Relaxed structures from a DFT study of gaseous WOCl4(SMe2); name: tetrachloro(dimethyl sulfide)oxotungsten

They can include metastable forms and fragments. An ion may have rearranged or come apart. Learned potentials proposed many of the starting structures.

The neutral form of WOCl4(SMe2) (2 C, 4 Cl, 6 H, 1 O, 1 S and 1 W atoms, singlet), relaxed in ωB97X-D3(BJ):
15
pbc="F F F"
W 2.048 0.169 0.418
O 3.649 0.632 0.346
Cl 2.14 -1.281 2.19
Cl 1.263 1.438 -1.347
Cl 2.143 -1.645 -0.996
Cl 1.274 1.791 1.858
C -1.112 -1.157 -1.126
S -0.651 -0.595 0.514
C -1.637 0.902 0.599
H -0.773 -0.443 -1.888
H -2.204 -1.276 -1.165
H -0.634 -2.129 -1.292
H -1.516 1.325 1.602
H -2.692 0.64 0.438
H -1.299 1.629 -0.152

The cation of WOCl4(SMe2) (2 C, 4 Cl, 6 H, 1 O, 1 S and 1 W atoms, charge +1, doublet), relaxed in ωB97X-D3(BJ):
15
pbc="F F F"
W 2.663 -0.037 0.733
O 2.568 0.082 -0.919
Cl 4.616 -1.059 1.066
Cl 0.553 0.973 1.276
Cl 1.563 -1.953 1.276
Cl 3.464 1.914 1.491
C -0.819 -0.699 -1.331
S -1.464 -0.674 0.325
C -2.589 0.701 0.271
H -0.393 0.282 -1.584
H -1.646 -0.942 -2.017
H -0.051 -1.482 -1.378
H -2.94 0.883 1.296
H -3.44 0.421 -0.371
H -2.085 1.589 -0.134

The anion of WOCl4(SMe2) (2 C, 4 Cl, 6 H, 1 O, 1 S and 1 W atoms, charge -1, doublet), relaxed in ωB97X-D3(BJ):
15
pbc="F F F"
W 2.121 0.189 0.259
O 3.682 0.793 0.196
Cl 2.07 -1.077 -1.752
Cl 1.38 1.137 2.309
Cl 0.975 1.94 -0.892
Cl 2.448 -1.845 1.423
C -1.195 -0.795 -1.338
S -0.588 -0.803 0.349
C -1.6 0.521 1.011
H -0.943 0.16 -1.82
H -2.283 -0.964 -1.34
H -0.689 -1.606 -1.873
H -1.365 0.611 2.078
H -2.665 0.273 0.88
H -1.35 1.467 0.511

The neutral form of WOCl3(SMe2) (2 C, 3 Cl, 6 H, 1 O, 1 S and 1 W atoms, doublet), relaxed in ωB97X-D3(BJ):
14
pbc="F F F"
W -0.799 1.695 -0.262
O 0.668 1.731 -1.066
Cl -2.504 0.723 -1.485
Cl -0.623 2.152 1.999
Cl -1.69 3.787 -0.64
C -0.08 -1.579 -0.975
S -0.464 -0.678 0.529
C 1.153 -0.649 1.307
H 0.716 -1.062 -1.528
H -0.994 -1.607 -1.579
H 0.227 -2.599 -0.708
H 1.884 -0.183 0.633
H 1.061 -0.055 2.224
H 1.445 -1.678 1.552

The cation of WOCl3(SMe2) (2 C, 3 Cl, 6 H, 1 O, 1 S and 1 W atoms, charge +1, singlet), relaxed in ωB97X-D3(BJ):
14
pbc="F F F"
W -1.007 1.698 -0.092
O 0.33 1.827 -1.065
Cl -2.615 0.539 -1.131
Cl -0.442 2.01 2.051
Cl -2.032 3.658 -0.297
C -0.115 -1.565 -0.986
S -0.345 -0.691 0.568
C 1.365 -0.562 1.11
H 0.504 -0.976 -1.676
H -1.103 -1.762 -1.419
H 0.371 -2.521 -0.749
H 1.962 0.001 0.381
H 1.38 -0.07 2.089
H 1.748 -1.586 1.216

The anion of WOCl3(SMe2) (2 C, 3 Cl, 6 H, 1 O, 1 S and 1 W atoms, charge -1, singlet), relaxed in ωB97X-D3(BJ):
14
pbc="F F F"
W -0.768 1.655 -0.259
O 0.686 1.78 -1.109
Cl -2.592 0.751 -1.544
Cl -0.609 2.236 2.071
Cl -1.838 3.795 -0.554
C -0.066 -1.602 -0.974
S -0.409 -0.589 0.467
C 1.18 -0.671 1.299
H 0.781 -1.169 -1.526
H -0.967 -1.549 -1.599
H 0.143 -2.642 -0.682
H 1.96 -0.29 0.625
H 1.098 -0.005 2.168
H 1.402 -1.7 1.619
